Relaxed structures: amorphous SiO2/HfO2 with an oxide layer of 75% Y and 25% Ce

Each slab has the added oxide between SiO2 below and HfO2 above. Learned potentials melted, quenched and relaxed it. DFT then relaxed only its middle, for up to 12 steps.

A slab (Ce2Hf24O109Si24Y6), relaxed in r2SCAN:
165
Lattice="10.5 0 0 0 10.5 0 0 0 29" pbc="T T F"
O 7.549 8.555 5.045
O 9.002 6.321 5.226
O 10.416 8.448 5.182
O 5.518 10.246 5.39
O 6.22 2.295 5.577
Si 8.935 7.883 5.586
O 3.552 1.296 5.687
O 8.865 1.651 5.77
O 2.024 6.709 5.839
O 2.268 9.375 5.798
O 0.997 1.225 5.915
O 8.237 4.099 6.036
O 0.493 4.634 5.985
Si 5.123 1.172 6.067
Si 1.264 8.144 6.086
Si 6.49 9.203 6.124
Si 2.34 0.419 6.321
Si 7.66 2.62 6.289
Si 9.44 5.14 6.255
Si 10.136 1.412 6.74
Si 1.809 5.321 6.705
O 3.163 4.462 7.008
O 5.609 8.139 6.98
O 8.773 8.165 7.195
O 7.305 10.165 7.172
O 9.89 0.076 7.618
O 0.75 8.021 7.635
O 5.156 1.197 7.705
O 9.471 5.821 7.732
O 10.246 2.674 7.769
O 2.434 0.303 7.931
O 7.465 2.416 7.893
Si 8.641 9.618 7.897
O 1.423 5.681 8.258
O 5.323 3.706 8.405
Si 4.047 4.688 8.4
O 4.529 6.225 8.411
Si 0.167 6.698 8.431
Si 5.025 7.752 8.456
Si 6.013 2.256 8.602
O 3.753 8.69 8.872
Si 0.265 2.511 9.336
Si 2.933 10.056 9.291
O 1.87 2.44 9.445
O 6.234 7.846 9.517
O 8.342 9.486 9.471
O 3.419 4.502 9.871
O 10.165 7.153 9.883
O 10.252 1.171 10.143
O 6.193 1.774 10.106
O 10.216 3.82 10.105
O 4.011 0.451 10.181
Si 7.211 8.776 10.362
O 1.696 9.905 10.355
Si 5.416 0.656 10.99
Ce 3.114 2.877 11.149
Si 0.717 0.423 11.248
O 6.315 9.835 11.182
Si 9.413 6.968 11.3
O 8.039 7.917 11.469
O 8.944 5.467 11.573
Si 10.006 4.225 11.659
O 1.537 1.603 12.065
O 0.965 4.819 12.207
O 5.098 1.36 12.376
O 10.269 7.542 12.494
O 10.374 10.276 12.49
O 9.529 3.065 12.599
O 3.347 4.032 12.918
O 2.667 9.663 13.444
Si 1.95 4.598 13.521
Y 8.783 9.006 13.627
Y 1.402 7.959 13.806
O 7.893 0.377 13.879
Y 10.368 1.758 13.934
Hf 6.143 1.296 14.162
O 7.188 2.981 14.248
O 2.281 6.008 14.291
O 1.367 3.472 14.516
O 5.362 9.892 14.846
O 4.176 1.568 15.026
O 7.399 8.103 15.113
Hf 3.151 10.296 15.122
O 10.167 8.037 15.184
O 1.509 0.991 15.649
Si 7.713 2.932 15.781
Si 6.213 8.935 15.831
O 9.277 2.346 15.937
O 2.352 8.522 15.879
Y 2.945 2.917 16.06
Y 8.448 6.333 16.212
Y 3.419 6.544 16.231
O 6.69 1.685 16.259
O 10.22 5.166 16.331
O 7.409 4.419 16.361
O 5.131 7.864 16.368
O 4.335 4.58 16.48
O 9.644 10.071 16.945
Hf 0.03 1.26 17.343
Ce 0.454 8.499 17.31
O 6.586 9.667 17.268
O 1.398 3.138 17.847
O 1.863 6.362 17.872
O 6.954 6.435 17.943
Hf 5.628 4.767 18.048
Hf 5.784 1.127 18.084
O 4.01 2.217 18.096
Hf 0.299 4.987 18.13
O 1.444 10.29 18.079
O 6.634 3.032 18.3
O 4.446 6.547 18.26
O 9.54 6.955 18.263
O 4.374 10.113 18.433
Hf 5.465 8.286 18.533
O 9.411 1.848 18.827
O 9.154 4.602 19.262
Hf 2.706 3.024 19.488
O 4.019 4.554 19.469
Hf 2.687 9.844 19.641
Hf 8.019 2.898 19.703
Hf 2.972 6.415 19.68
Hf 8.075 6.401 19.655
O 6.654 1.202 19.906
O 1.461 8.184 19.877
O 3.935 8.201 19.922
O 1.503 4.753 19.969
O 6.759 4.837 20.013
O 6.84 8.05 19.96
O 2.061 1.228 20.098
O 4.928 2.954 21.605
O 10.18 2.957 21.595
O 10.18 6.449 21.594
O 4.929 6.45 21.604
O 10.183 9.949 21.594
O 4.933 9.95 21.602
O 2.208 2.945 21.796
O 7.455 2.949 21.799
O 2.208 6.445 21.799
O 7.456 6.448 21.8
O 2.21 9.946 21.793
O 7.457 9.948 21.795
Hf 1.098 1.194 22.078
Hf 6.345 1.198 22.088
Hf 1.094 4.696 22.081
Hf 6.343 4.699 22.09
Hf 1.097 8.194 22.079
Hf 6.346 8.199 22.088
Hf 3.678 2.944 23.189
Hf 8.932 2.948 23.182
Hf 3.679 6.444 23.189
Hf 8.933 6.446 23.183
Hf 3.68 9.944 23.186
Hf 8.934 9.947 23.18
O 10.227 1.2 23.548
O 2.533 1.193 23.61
O 4.976 1.198 23.56
O 7.788 1.197 23.609
O 2.532 4.693 23.611
O 4.973 4.699 23.563
O 7.786 4.698 23.613
O 10.226 4.701 23.555
O 2.533 8.196 23.61
O 4.975 8.197 23.559
O 7.787 8.2 23.611
O 10.228 8.197 23.551

A slab (Ce2Hf24O109Si24Y6), relaxed in r2SCAN:
165
Lattice="10.5 0 0 0 10.5 0 0 0 29" pbc="T T F"
O 6.747 2.186 5.238
O 5.884 4.93 5.152
O 7.482 9.965 5.304
O 4.007 6.961 5.436
O 6.456 7.503 5.45
O 4.28 2.982 5.601
O 2.08 8.963 5.644
O 2.395 1.121 5.72
Si 5.82 3.424 5.808
O 1.711 3.65 5.804
O 1.597 6.34 5.774
Si 5.43 6.338 5.88
Si 7.099 0.85 6.104
Si 2.645 7.499 6.126
Si 7.484 8.54 6.116
Si 2.865 2.581 6.241
O 9.919 5.189 6.223
O 8.898 7.745 6.163
Si 1.023 4.974 6.415
Si 1.762 10.338 6.475
O 0.201 0.15 6.804
O 5.765 0.5 7.004
O 8.332 1.097 7.124
Si 9.241 6.435 7.053
O 6.34 3.605 7.349
O 5.428 6.012 7.495
O 7.943 5.783 7.744
O 2.886 7.628 7.731
O 7.07 8.876 7.664
O 3.097 2.569 7.84
Si 9.657 0.679 7.935
O 2.472 10.2 7.919
O 1.308 4.886 8.017
Si 6.574 5.019 8.131
O 10.321 6.966 8.174
Si 6.027 9.979 8.255
O 10.076 2.051 8.729
Si 3.154 8.936 8.652
O 4.735 9.194 8.783
O 9.527 9.98 8.98
Si 0.627 5.935 9.197
O 5.032 2.211 9.448
Si 3.462 2.513 9.355
O 6.659 0.272 9.539
O 6.623 4.697 9.703
O 2.036 6.267 9.956
O 3.157 3.905 10.06
O 2.771 1.276 10.16
O 2.627 8.823 10.154
Si 9.896 2.286 10.347
Si 5.867 1.312 10.48
O 8.824 3.465 10.456
O 10.1 5.85 10.465
Si 9.411 9.871 10.597
Si 2.955 5.302 10.839
Si 7.337 3.838 10.93
O 8.178 8.984 10.988
O 9.375 0.944 11.109
O 0.714 2.727 11.194
O 0.274 9.252 11.208
O 6.7 2.394 11.333
Y 8.184 6.906 11.325
O 4.323 5.897 11.354
O 4.896 0.576 11.578
Si 3.299 0.889 11.646
Si 1.809 8.892 11.55
O 7.278 4.898 12.109
O 2.051 4.746 12.167
O 2.426 10.232 12.319
Si 1.7 3.159 12.394
O 3.087 2.271 12.512
O 1.926 7.619 12.476
O 6.521 7.418 12.865
O 9.201 7.215 13.129
Y 0.501 6.217 13.215
Ce 5.396 5.806 13.258
O 1.105 2.992 13.865
O 7.89 2.817 14.18
O 8.523 10.339 14.32
Ce 10.278 1 14.481
Y 7.839 8.121 14.599
Y 6.728 1.042 14.693
O 4.146 4.639 14.655
O 5.913 9.513 14.931
O 0.555 9.692 14.974
O 10.044 5.076 15.087
O 6.933 5.578 15.113
O 4.203 7.326 15.101
O 1.262 6.973 15.161
Y 2.984 2.876 15.389
Hf 8.331 4.1 15.542
O 4.952 1.947 15.561
Si 2.733 7.181 15.75
O 9.567 2.395 16.136
O 1.538 1.3 16.178
O 9.21 7.875 16.29
Hf 4.857 8.981 16.417
Y 5.172 5.375 16.535
O 2.734 8.529 16.714
Hf 0.468 5.548 16.821
O 2.752 5.97 16.84
Hf 0.235 8.875 16.76
O 6.186 7.594 16.976
O 7.077 0.751 17.051
O 6.857 3.676 17.18
O 4.068 3.6 17.319
O 1.428 3.762 17.268
O 4.389 0.221 17.438
Hf 0.346 1.951 17.629
Hf 5.429 2.035 17.581
O 9.297 4.747 17.636
O 9.904 10.438 17.774
O 0.776 7.25 17.906
O 4.51 6.165 18.612
Hf 8.103 0.425 18.703
Hf 2.718 7.274 18.741
O 4.481 8.659 18.849
O 9.223 2.183 18.919
Hf 2.823 3.68 18.917
Hf 8.017 3.84 18.868
Hf 6.132 7.372 18.957
O 4.112 1.995 19.218
O 1.585 2.138 19.321
O 6.797 2.052 19.323
O 7.112 9.192 19.345
Hf 3.702 10.479 19.325
O 1.979 5.477 19.424
O 7.065 5.59 19.376
O 2.072 9.22 19.369
O 0.109 0.337 21.009
O 5.36 0.334 21.011
O 0.105 3.824 21.019
O 5.356 3.824 21.013
O 0.107 7.323 21.009
O 5.358 7.324 21.007
O 2.633 0.327 21.2
O 7.883 0.331 21.207
O 2.63 3.823 21.213
O 7.881 3.827 21.216
O 2.629 7.321 21.198
O 7.881 7.329 21.204
Hf 1.514 2.074 21.499
Hf 6.765 2.078 21.501
Hf 1.513 5.571 21.498
Hf 6.765 5.577 21.496
Hf 1.518 9.075 21.486
Hf 6.768 9.079 21.494
Hf 4.099 0.324 22.59
Hf 9.353 0.328 22.594
Hf 4.101 3.822 22.596
Hf 9.349 3.826 22.602
Hf 4.098 7.322 22.586
Hf 9.35 7.327 22.591
O 0.141 2.074 22.973
O 2.95 2.07 23.025
O 5.389 2.076 22.97
O 8.202 2.077 23.03
O 0.14 5.579 22.97
O 2.951 5.577 23.022
O 5.389 5.576 22.962
O 8.2 5.582 23.024
O 0.141 9.079 22.953
O 2.951 9.072 23.011
O 5.389 9.075 22.958
O 8.202 9.078 23.022

A slab (Ce2Hf24O109Si24Y6), relaxed in r2SCAN:
165
Lattice="10.5 0 0 0 10.5 0 0 0 29" pbc="T T F"
O 0.84 8.941 5.028
O 9.098 7.178 5.27
O 5.346 7.885 5.347
O 3.725 9.862 5.291
O 8.989 4.465 5.533
O 6.382 10.398 5.482
O 1.665 0.791 5.595
O 8.192 1.866 5.688
O 4.191 5.452 5.723
O 6.791 5.821 5.748
Si 2.143 9.735 5.732
O 2.261 3.598 5.759
Si 9.937 8.491 5.807
Si 5.168 9.394 5.915
O 8.937 9.77 5.897
Si 8.383 5.905 6.017
Si 5.375 6.476 6.146
Si 7.77 0.373 6.196
Si 1.586 2.216 6.357
Si 9.028 3.075 6.385
O 0.037 2.566 6.563
Si 2.922 4.879 6.551
O 1.899 6.135 6.79
O 2.336 8.826 7.093
O 10.449 7.977 7.262
O 5.347 9.317 7.544
O 8.534 5.994 7.642
Si 1.474 7.513 7.57
O 2.355 1.893 7.743
O 5.153 6.781 7.743
O 7.542 0.557 7.791
O 8.458 3.424 7.882
O 3.437 4.273 7.982
Si 5.214 8.133 8.658
Si 2.932 2.97 8.797
Si 8.52 4.809 8.753
Si 8.39 0.315 9.139
O 9.986 0.679 9.099
O 1.639 7.231 9.146
O 8.375 9.21 9.359
O 1.589 3.552 9.503
O 3.897 8.465 9.522
O 9.912 4.882 9.594
O 7.356 5.029 9.83
O 6.268 7.928 9.845
O 3.897 2.342 9.913
O 1.642 9.743 9.937
Si 2.398 8.308 10.12
Si 0.392 0.183 10.361
O 7.707 1.077 10.386
Si 0.662 4.407 10.407
Si 7.647 8.44 10.557
O 8.404 7.118 11.049
O 0.889 1.499 11.186
Si 7.622 5.703 11.326
O 9.944 9.854 11.398
O 5.365 0.718 11.488
Si 4.412 2.047 11.463
O 2.577 7.7 11.576
Si 6.976 0.576 11.772
O 1.045 4.781 11.831
O 7.166 9.416 11.787
O 5.252 3.251 12.064
O 8.397 4.615 12.218
O 6.281 6.017 12.177
O 3.154 1.724 12.448
Ce 4.677 7.653 12.527
Si 1.63 1.238 12.644
O 0.145 7.72 12.825
Si 0.086 9.28 12.803
O 1.521 10.121 12.874
O 7.534 1.385 13.054
Y 1.528 6.244 13.363
Ce 6.777 3.846 13.498
O 3.734 6.253 13.457
O 0.89 1.999 13.853
O 4.332 8.975 14.112
O 9.719 9.794 14.072
Y 9.324 1.426 14.695
O 1.242 4.716 15.021
O 8.329 3.431 15.068
O 5.764 4.42 15.208
O 1.055 7.517 15.564
Y 1.756 2.703 15.884
Hf 10.264 8.976 15.95
O 8.675 7.712 16.017
O 0.813 0.276 16.092
Hf 4.371 8.695 16.075
O 3.504 6.777 16.18
O 5.942 7.407 16.281
O 8.728 0.12 16.393
Hf 4.821 5.377 16.637
Hf 1.666 5.867 16.571
O 3.17 4.268 16.721
O 10.109 2.514 16.757
O 5.576 10.17 16.779
Hf 8.696 3.937 16.986
Si 7.438 7.415 16.957
O 10.283 5.235 17.385
O 7.422 5.792 17.425
Hf 7.202 0.319 17.611
O 7.292 2.401 17.655
O 3.412 8.954 17.773
Hf 0.148 0.807 17.976
O 1.885 1.895 17.964
O 7.404 8.629 18.122
O 0.018 9.184 18.058
O 5.068 5.594 18.632
O 1.909 5.938 18.644
O 8.895 0.741 19.077
O 8.721 4.013 19.159
Hf 10.479 5.48 19.425
Y 5.082 9.098 19.372
O 8.772 6.628 19.533
Y 2.025 8.939 19.47
Hf 7.008 5.636 19.576
O 6.455 0.521 19.667
Hf 7.645 2.322 19.732
Hf 2.679 1.896 19.802
Y 9.052 8.728 19.819
O 3.653 0.202 19.884
Hf 3.416 5.586 19.913
O 0.936 0.446 20.018
O 3.615 3.606 19.953
O 3.626 7.572 20.129
O 6.349 3.805 20.223
O 0.799 3.883 20.239
O 0.509 7.437 20.236
O 6.275 7.355 20.244
O 2.197 2.099 21.81
O 7.446 2.11 21.801
O 2.199 5.605 21.808
O 7.449 5.596 21.801
O 2.195 9.101 21.809
O 7.444 9.098 21.8
O 4.919 2.103 21.996
O 10.172 2.104 21.996
O 4.922 5.602 21.994
O 10.175 5.604 22
O 4.918 9.104 21.997
O 10.169 9.103 21.995
Hf 0.789 0.353 22.291
Hf 6.035 0.353 22.284
Hf 0.791 3.853 22.292
Hf 6.043 3.853 22.287
Hf 0.791 7.354 22.294
Hf 6.038 7.353 22.283
Hf 3.457 2.101 23.392
Hf 8.704 2.102 23.385
Hf 3.459 5.601 23.39
Hf 8.704 5.6 23.387
Hf 3.454 9.101 23.392
Hf 8.702 9.101 23.384
O 7.412 0.354 23.749
O 2.163 0.351 23.763
O 4.605 0.353 23.816
O 9.852 0.352 23.813
O 2.168 3.854 23.762
O 4.61 3.852 23.814
O 7.415 3.855 23.762
O 9.857 3.851 23.815
O 2.165 7.354 23.765
O 4.608 7.351 23.813
O 7.413 7.35 23.753
O 9.854 7.354 23.817

A slab (Ce2Hf24O109Si24Y6), relaxed in r2SCAN:
165
Lattice="10.5 0 0 0 10.5 0 0 0 29" pbc="T T F"
O 9.739 0.756 5.002
O 1.187 9.284 5.132
O 9.006 8.667 5.33
O 8.738 3.546 5.429
O 8.251 6.157 5.414
Si 10.173 9.781 5.588
O 3.973 8.956 5.731
O 6.047 0.08 5.847
O 2.245 6.961 5.789
Si 9.345 2.083 5.913
O 5.645 2.652 5.939
O 3.972 4.904 5.938
O 6.487 8.022 6
Si 2.411 8.58 6.004
Si 8.047 7.609 6.127
Si 8.325 4.835 6.351
Si 5.438 9.182 6.407
O 3.032 2.526 6.457
O 0.265 2.458 6.579
Si 4.377 3.445 6.57
Si 6.451 1.424 6.651
Si 2.793 5.747 6.717
O 8.058 1.578 6.773
Si 1.647 2.975 7.211
O 1.712 4.614 7.189
O 6.914 4.845 7.198
O 10.213 9.863 7.209
O 9.506 5.06 7.463
O 2.159 9.079 7.54
O 8.411 7.379 7.736
O 3.34 6.514 8.03
O 5.422 9.258 8.05
O 4.755 3.789 8.131
O 0.404 7.352 8.133
O 5.941 1.275 8.184
Si 0.667 8.96 8.153
Si 9.608 6.411 8.362
O 1.731 2.239 8.641
Si 6.05 4.673 8.579
Si 5.552 10.493 9.121
O 5.67 6.147 9.234
Si 4.065 6.586 9.472
O 0.524 9.484 9.621
O 4.062 0.035 9.818
O 6.866 3.977 9.807
O 9.416 6.025 9.926
Si 1.214 2.533 10.156
O 10.443 3.589 10.192
O 3.958 7.956 10.274
O 6.616 10.311 10.283
O 3.507 5.399 10.372
O 0.702 1.215 10.942
O 2.347 3.213 11.049
Si 10.224 4.993 10.985
Si 3.794 9.43 10.996
Si 0.814 10.09 11.069
Si 6.549 3.213 11.282
Y 7.381 6.135 11.384
O 5.271 2.259 11.497
O 1.156 5.545 11.492
O 2.273 9.615 11.54
O 7.75 2.198 11.65
Si 2.626 4.741 11.554
O 10.173 9.584 12.026
O 8.048 7.906 12.143
Hf 6.303 0.489 12.24
O 9.187 5.02 12.2
O 4.798 9.605 12.223
O 6.335 4.485 12.279
Si 8.919 9.02 12.924
O 3.295 4.738 12.958
O 8.022 10.361 13.157
Ce 9.408 2.176 13.303
Y 4.655 3.21 13.733
O 5.497 1.134 13.945
O 9.62 8.355 14.21
O 0.33 3.704 14.324
Y 10.391 6.029 14.345
O 0.192 0.954 14.479
O 8.019 2.619 14.573
O 3.056 2.109 14.765
Y 4.083 0.04 15.325
O 3.67 8.422 15.335
O 1.335 7.214 15.495
O 3.495 5.626 15.669
O 8.957 5.815 15.678
Ce 1.296 2.454 15.773
O 5.309 3.626 15.798
Y 0.095 9.537 15.849
Si 2.904 7.176 15.97
O 1.993 0.337 16.486
Y 7.081 2.212 16.479
Si 4.716 4.946 16.562
O 5.58 0.613 16.739
O 5.88 6.025 16.684
O 9.225 0.506 16.751
Hf 7.787 6.072 17.224
O 7.677 3.984 17.576
O 2.909 7.099 17.63
O 8.008 7.987 17.723
O 0.971 3.665 17.814
O 3.922 4.435 17.953
O 0.465 9.245 18.088
O 3.932 9.479 18.203
Hf 2.188 0.005 18.503
Hf 1.95 5.477 18.513
O 0.213 6.376 18.588
Hf 9.256 0.179 18.685
Hf 5.452 0.334 18.714
O 7.338 10.227 18.825
O 5.978 2.295 18.933
O 3.541 1.409 19.107
O 8.887 2.106 19.173
O 0.673 1.067 19.309
O 7.821 5.967 19.297
O 5.531 7.054 19.271
Hf 7.553 3.838 19.551
Hf 7.266 7.998 19.569
Hf 0.274 2.973 19.656
Hf 4.193 3.237 19.65
Hf 0.525 7.95 19.732
Hf 3.934 7.981 19.654
O 2.214 4.001 20.089
O 2.311 6.715 20.057
O 9.291 9.053 20.153
O 2.14 9.294 20.163
O 9.399 4.258 20.294
O 5.702 4.351 20.292
O 5.533 9.385 20.252
O 0.456 2.893 21.855
O 3.981 2.893 21.858
O 7.469 2.891 21.861
O 0.471 8.143 21.853
O 3.991 8.145 21.851
O 7.481 8.142 21.856
O 0.472 0.171 22.046
O 3.977 0.172 22.044
O 7.475 0.172 22.053
O 0.473 5.418 22.053
O 3.979 5.42 22.054
O 7.475 5.421 22.059
Hf 2.224 4.312 22.338
Hf 5.727 4.307 22.347
Hf 9.221 4.306 22.344
Hf 2.225 9.562 22.331
Hf 5.727 9.557 22.335
Hf 9.223 9.557 22.337
Hf 0.468 1.644 23.438
Hf 3.973 1.643 23.439
Hf 7.471 1.644 23.446
Hf 0.477 6.896 23.439
Hf 3.982 6.898 23.439
Hf 7.479 6.898 23.446
O 2.216 2.942 23.805
O 5.721 2.94 23.824
O 9.215 2.941 23.822
O 2.232 8.196 23.802
O 5.732 8.194 23.814
O 9.228 8.193 23.816
O 2.222 0.503 23.856
O 5.719 0.497 23.862
O 9.224 0.498 23.864
O 2.228 5.756 23.862
O 5.726 5.752 23.87
O 9.23 5.75 23.868

A slab (Ce2Hf24O109Si24Y6), relaxed in r2SCAN:
165
Lattice="10.5 0 0 0 10.5 0 0 0 29" pbc="T T F"
O 0.157 7.94 5.144
O 8.508 2.124 5.177
O 2.84 7.321 5.227
O 8 7.351 5.188
O 0.565 1.267 5.331
O 2.162 9.77 5.341
O 5.884 2.443 5.416
O 5.411 6.386 5.392
O 3.276 1.653 5.548
O 7.429 4.682 5.545
O 9.048 9.944 5.543
Si 1.643 8.293 5.724
Si 9.534 1 5.81
Si 9.2 8.319 5.794
Si 7.337 3.072 5.85
Si 6.974 6.236 5.863
Si 1.981 0.748 5.957
Si 3.934 6.487 6.086
O 3.195 5.057 6.311
Si 4.66 1.943 6.366
O 4.979 0.571 7.182
O 1.437 8.235 7.321
O 9.583 1.3 7.413
O 9.196 7.953 7.397
O 7.467 2.858 7.458
O 4.41 3.12 7.455
O 7.012 6.582 7.465
O 4.149 7.168 7.528
O 1.915 0.639 7.602
Si 3.121 4.091 7.599
O 1.792 3.168 7.731
O 7.395 0.229 8.028
Si 8.22 1.629 8.216
Si 5.835 0.018 8.435
Si 8.152 7.243 8.425
O 5.683 8.933 8.635
Si 1.863 1.843 8.694
Si 4.397 8.018 8.867
Si 1.705 8.349 8.885
O 3.288 4.88 8.991
O 8.972 5.937 9.042
O 3.159 9.038 9.114
O 0.519 9.198 9.501
O 1.782 6.913 9.649
O 5.425 0.845 9.742
O 0.567 1.381 9.683
O 8.579 2.211 9.652
O 7.837 8.097 9.753
O 2.899 2.17 9.852
O 0.406 4.31 10.069
Si 9.474 4.861 10.056
Si 3.051 5.99 10.126
O 4.385 6.963 10.106
Si 0.156 10.474 10.391
O 9.082 10.252 10.666
O 8.398 4.285 11.082
Si 8.043 9.055 11.084
Si 8.315 2.626 11.196
Si 5.898 0.832 11.286
Y 1.8 3.177 11.409
O 6.81 2.184 11.493
O 6.707 9.928 11.465
O 2.786 5.286 11.558
O 0.996 10.431 11.77
O 9.325 2.03 12.284
O 4.798 1.103 12.396
O 8.494 8.241 12.375
O 1.321 7.943 12.888
O 0.545 4.299 12.972
Si 1.406 9.511 13.055
O 2.798 2.682 13.36
Y 1.908 6.035 13.547
O 2.795 10.128 13.594
Hf 4.834 2.49 13.823
Ce 8.67 1.265 14.321
O 6.777 2.253 14.275
O 5.184 4.451 14.311
O 6.041 7.008 14.286
O 0.459 10.187 14.277
Si 0.003 3.909 14.447
Y 8.023 7.861 14.447
Hf 2.152 1.201 14.617
O 8.889 3.804 14.596
Si 5.047 5.974 14.945
O 0.433 2.396 14.985
O 7.54 9.959 15.008
O 3.476 6.392 15.11
O 0.696 5.099 15.306
O 4.02 1.607 15.432
O 10.114 7.847 15.55
Ce 7.173 3.92 16.069
O 8.042 6.12 16.185
O 9.556 0.345 16.343
Hf 0.495 9.441 16.307
O 2.012 0.398 16.483
O 7.706 1.937 16.512
O 5.473 5.698 16.52
Hf 7.442 0.028 17.045
Y 10.245 6.141 17.001
O 1.744 8.122 17.439
Hf 3.726 1.374 17.547
O 5.147 2.815 17.521
O 9.278 3.824 17.482
Y 3.417 6.528 17.521
O 8.181 8.572 17.467
Y 10.475 1.883 17.668
O 5.556 0.085 17.805
O 2.079 2.63 17.785
Hf 7.031 6.801 17.818
O 5.262 7.865 17.828
O 1.481 5.449 18.174
O 0.263 10.12 18.438
O 6.825 4.889 18.472
O 8.88 6.208 18.837
O 8.275 0.341 18.859
O 3.339 10.395 18.973
O 3.874 5.063 19.084
Hf 5.35 3.69 19.282
Hf 2.076 3.963 19.295
Hf 8.685 4.254 19.341
Hf 1.801 9.056 19.271
Hf 8.936 9.068 19.333
Hf 5.097 9.2 19.268
O 0.08 3.075 19.702
O 3.672 2.577 19.817
O 3.523 7.947 19.77
O 7.024 8.157 19.76
O 7.186 2.89 19.872
O 0.139 8.025 19.885
O 1.86 3.976 21.458
O 5.357 3.983 21.456
O 8.858 3.977 21.453
O 1.86 9.225 21.457
O 5.358 9.232 21.453
O 8.855 9.228 21.454
O 1.857 1.447 21.65
O 5.357 1.455 21.648
O 8.858 1.45 21.65
O 8.858 6.7 21.645
O 1.857 6.697 21.651
O 5.357 6.705 21.654
Hf 0.109 2.564 21.939
Hf 3.607 2.568 21.939
Hf 7.108 2.568 21.936
Hf 0.108 7.813 21.936
Hf 3.606 7.816 21.941
Hf 7.108 7.819 21.937
Hf 1.857 5.228 23.043
Hf 5.357 5.231 23.042
Hf 8.857 5.23 23.037
Hf 1.857 10.478 23.041
Hf 5.357 10.482 23.038
Hf 8.856 10.479 23.039
O 0.107 3.934 23.41
O 3.608 3.935 23.414
O 7.108 3.936 23.41
O 0.106 9.184 23.408
O 3.609 9.185 23.414
O 7.108 9.186 23.412
O 0.107 1.125 23.468
O 3.607 1.127 23.465
O 7.106 1.129 23.463
O 0.105 6.376 23.465
O 3.605 6.377 23.469
O 7.11 6.378 23.464

A slab (Ce2Hf24O109Si24Y6), relaxed in r2SCAN:
165
Lattice="10.5 0 0 0 10.5 0 0 0 30" pbc="T T F"
O 2.934 7.616 5.399
O 2.021 5.082 5.552
O 2.283 10.496 5.767
O 10.009 3.853 5.918
O 4.697 5.555 5.957
Si 3.159 6.142 6.083
O 1.854 2.555 6.172
O 7.084 4.106 6.173
Si 2.674 8.983 6.281
Si 1.091 3.98 6.351
O 6.705 0.15 6.531
O 4.266 1.364 6.738
O 9.384 10.019 6.728
Si 2.622 1.268 6.751
Si 8.585 3.684 6.764
Si 6.032 5.204 6.847
O 4.204 9.258 6.858
Si 5.177 0.056 7.138
O 8.49 2.088 7.108
O 6.965 6.523 7.1
O 1.292 8.655 7.112
Si 8.154 0.487 7.259
O 9.471 7.399 7.331
Si 10.236 8.835 7.523
O 2.877 6.383 7.67
O 1.141 4.42 7.917
O 8.774 4.814 7.944
Si 8.352 6.4 7.963
O 2.164 1.002 8.31
O 5.543 4.683 8.321
Si 2.068 5.465 8.733
O 5.476 10.496 8.701
O 8.065 0.122 8.837
O 10.206 9.215 9.104
O 4.802 2.588 9.435
O 1.147 6.648 9.493
O 8.182 6.58 9.54
Si 4.758 4.215 9.613
O 3.199 4.723 9.582
Si 5 1.057 9.906
Si 2.164 1.355 9.92
Si 0.459 8.018 10.126
O 0.685 0.81 10.309
O 3.519 0.602 10.448
Si 7.487 10.361 10.361
O 2.061 2.787 10.711
O 6.326 0.918 10.817
O 5.49 5.003 10.79
O 6.953 8.927 10.929
Si 8.727 6.309 11.034
O 1.511 8.799 11.109
O 9.864 7.46 11.187
O 8.793 0.121 11.281
Si 10.156 0.87 11.51
O 9.325 4.867 11.53
Si 2.754 3.469 12.042
O 7.497 6.619 12.007
O 9.803 2.327 12.147
O 4.282 3.006 12.101
O 2.773 5.056 12.398
Si 6.854 8.102 12.354
O 7.295 3.421 12.468
Si 8.851 3.675 12.557
Si 1.457 9.243 12.673
O 0.421 0.086 12.785
Ce 5.55 4.689 12.857
O 5.44 7.691 13.006
O 2.928 9.624 13.207
O 1.867 2.831 13.349
O 7.735 8.693 13.593
O 0.886 8.095 13.656
Y 2.73 6.545 14.038
O 9.286 3.726 14.145
Y 0.007 1.882 14.39
O 7.209 5.59 14.488
O 4.665 5.806 14.622
Si 3.621 9.695 14.72
O 5.061 10.419 14.688
O 4.024 2.98 14.753
Si 2.469 3.338 14.833
Y 9.512 8.692 14.844
O 1.994 4.856 15.172
Ce 6.124 7.317 15.296
O 3.657 8.191 15.343
O 6.979 2.438 15.482
O 2.67 0.132 15.649
O 10.161 0.18 15.621
Hf 5.226 1.662 15.723
Hf 7.759 4.237 15.799
O 1.455 2.546 15.868
O 8.225 7.687 16.218
O 0.561 8.398 16.744
Hf 1.176 10.216 16.934
O 9.288 4.55 17.002
O 6.308 4.917 17.049
O 4.357 2.778 17.225
Y 1.212 4.364 17.356
O 5.324 0.609 17.487
O 5.558 8.296 17.486
O 3.117 5.62 17.568
Hf 4.694 4.532 18.142
Y 9.386 7.792 18.146
O 8.32 9.96 18.116
Y 3.605 7.657 18.287
O 2.714 9.818 18.475
Hf 6.402 9.756 18.5
O 0.378 0.184 18.735
O 2.428 2.894 18.723
O 0.319 5.927 18.696
O 7.92 2.619 18.78
Hf 4.025 1.565 18.877
O 10.432 3.075 18.851
Hf 8.847 4.368 19.068
O 8.05 6.332 19.108
Hf 9.087 1.097 19.304
O 4.963 6.223 19.262
O 5.017 3.125 19.79
O 5.173 0.25 20.032
O 0.252 8.193 20.07
O 6.67 8.549 20.144
Hf 1.558 9.706 20.238
Hf 1.237 2.935 20.375
Hf 6.519 6.547 20.396
O 2.603 1.232 20.622
O 2.29 4.809 20.633
Hf 0.833 6.261 20.612
O 2.936 8.126 20.608
O 7.951 0.253 20.66
O 7.525 4.446 20.776
O 10.079 4.693 20.919
O 10.246 1.514 20.984
Hf 6.031 3.38 21.629
Hf 6.184 10.004 21.647
O 5.162 5.326 21.773
O 7.651 6.605 22.104
O 6.821 1.72 22.319
O 5.557 8.016 22.296
O 2.029 9.824 22.294
O 1.665 3.18 22.419
O 1.883 6.44 22.434
O 10.04 9.799 22.418
Hf 3.241 1.188 22.556
Hf 8.847 1.045 22.708
O 4.289 3.006 22.709
Hf 3.183 4.801 22.733
Hf 8.88 4.868 22.674
O 9.926 6.658 22.672
Hf 3.472 8.225 22.743
O 9.535 2.964 22.913
O 4.468 10.148 22.981
Hf 8.543 8.167 23.079
O 7.54 9.961 23.077
O 6.971 4.38 23.453
Hf 6.097 6.244 23.532
O 4.102 6.391 23.794
Hf 0.848 9.897 24.007
Hf 0.672 3.012 24.113
Hf 0.786 6.551 24.133
O 2.06 1.229 24.219
O 10.056 1.047 24.401
O 2.053 4.655 24.442
O 2.141 8.276 24.373
O 10.076 4.838 24.454
O 7.373 7.371 24.484
O 10.114 8.308 24.558
